Relaxed structures from a DFT study of these cases:
- an inhibitor layer of ethanol (bound by EtOH → C2H5O* + H*, opening a bond of the surface) on Si(100)-(2×1), with one H on each dimer atom
- a full inhibitor layer of ethanol (bound by EtOH → C2H5O* + H*, opening a bond of the surface) on Si(100)-(2×1), with one H on each dimer atom

They can include metastable forms and reference structures, such as a clean host or a free molecule. Learned potentials proposed many of the starting structures, and made any amorphous part.

A slab (C6H42O3Si56), relaxed in r2SCAN+rVV10 with the first 32 atoms held:
107
Lattice="10.8715 0 0 0 10.8715 0 0 0 27.5" pbc="T T F"
H 0.806 0.806 6.005
H 6.239 0.804 6
H 1.912 1.912 6.005
H 7.35 1.914 6
H 3.524 3.524 6.005
H 8.957 3.522 6
H 4.63 4.63 6.005
H 10.068 4.632 6
H 0.804 6.239 6
H 6.242 6.242 6.005
H 7.348 7.348 6.005
H 1.914 7.35 6
H 3.522 8.957 6
H 8.959 8.959 6.005
H 4.632 10.068 6
H 10.066 10.066 6.005
Si 0 0 6.928
Si 5.436 0 6.928
Si 2.718 2.718 6.928
Si 8.154 2.718 6.928
Si 0 5.436 6.928
Si 5.436 5.436 6.928
Si 2.718 8.154 6.928
Si 8.154 8.154 6.928
Si 4.077 1.359 8.287
Si 9.513 1.359 8.287
Si 1.359 4.077 8.287
Si 6.795 4.077 8.287
Si 4.077 6.795 8.287
Si 9.513 6.795 8.287
Si 1.359 9.513 8.287
Si 6.795 9.513 8.287
Si 5.44 2.713 9.637
Si 10.854 2.725 9.646
Si 2.719 5.433 9.639
Si 8.169 5.436 9.646
Si 0.008 8.145 9.647
Si 5.429 8.175 9.644
Si 2.718 10.858 9.646
Si 8.16 10.864 9.642
Si 1.325 1.333 10.972
Si 6.798 1.351 10.991
Si 4.081 4.072 10.983
Si 9.514 4.085 11.04
Si 1.365 6.783 11.01
Si 6.824 6.834 10.967
Si 4.07 9.515 11.039
Si 9.52 9.505 10.999
Si 2.671 2.701 12.289
Si 5.455 5.487 12.278
Si 5.423 0.046 12.381
Si 10.842 0 12.371
Si 8.114 2.721 12.373
Si 0.012 5.454 12.407
Si 2.705 8.133 12.393
Si 8.152 8.186 12.374
Si 4.029 1.429 13.709
Si 9.484 1.371 13.724
Si 1.402 4.057 13.724
Si 6.722 4.114 13.684
Si 4.102 6.753 13.718
Si 9.479 6.81 13.748
Si 1.329 9.513 13.73
Si 6.777 9.544 13.723
Si 4.938 3.226 14.933
Si 3.231 4.929 14.935
Si 0.24 2.473 14.997
H 9.444 4.114 15.028
Si 8.362 5.144 14.985
Si 0.211 7.915 15.042
Si 5.677 7.917 14.999
H 4.074 9.608 14.992
Si 2.974 10.618 14.965
Si 8.063 0.088 15.072
H 1.259 1.406 15.203
H 6.749 6.909 15.218
H 1.264 6.891 15.336
H 7.141 1.018 15.797
H 8.82 10.193 16.096
H 5.345 2.867 16.322
H 2.882 5.284 16.344
H 10.716 2.882 16.372
H 5.248 8.316 16.367
O 10.494 8.424 16.495
O 2.576 10.865 16.548
O 7.918 5.39 16.55
H 4.541 0.462 17.076
H 9.845 5.914 17.158
H 1.53 8.716 17.288
H 3.082 2.471 17.44
C 3.546 0.371 17.531
C 8.869 5.65 17.588
C 0.491 8.604 17.622
H 0.152 10.716 17.771
H 8.273 7.691 17.875
C 3.133 1.671 18.18
H 8.998 4.728 18.166
H 0.43 7.701 18.241
H 3.595 10.435 18.27
C 0.065 9.827 18.397
C 8.356 6.772 18.458
H 2.152 1.568 18.645
H 9.904 9.727 18.736
H 3.857 1.961 18.945
H 7.374 6.516 18.859
H 9.037 6.951 19.293
H 0.707 9.957 19.272
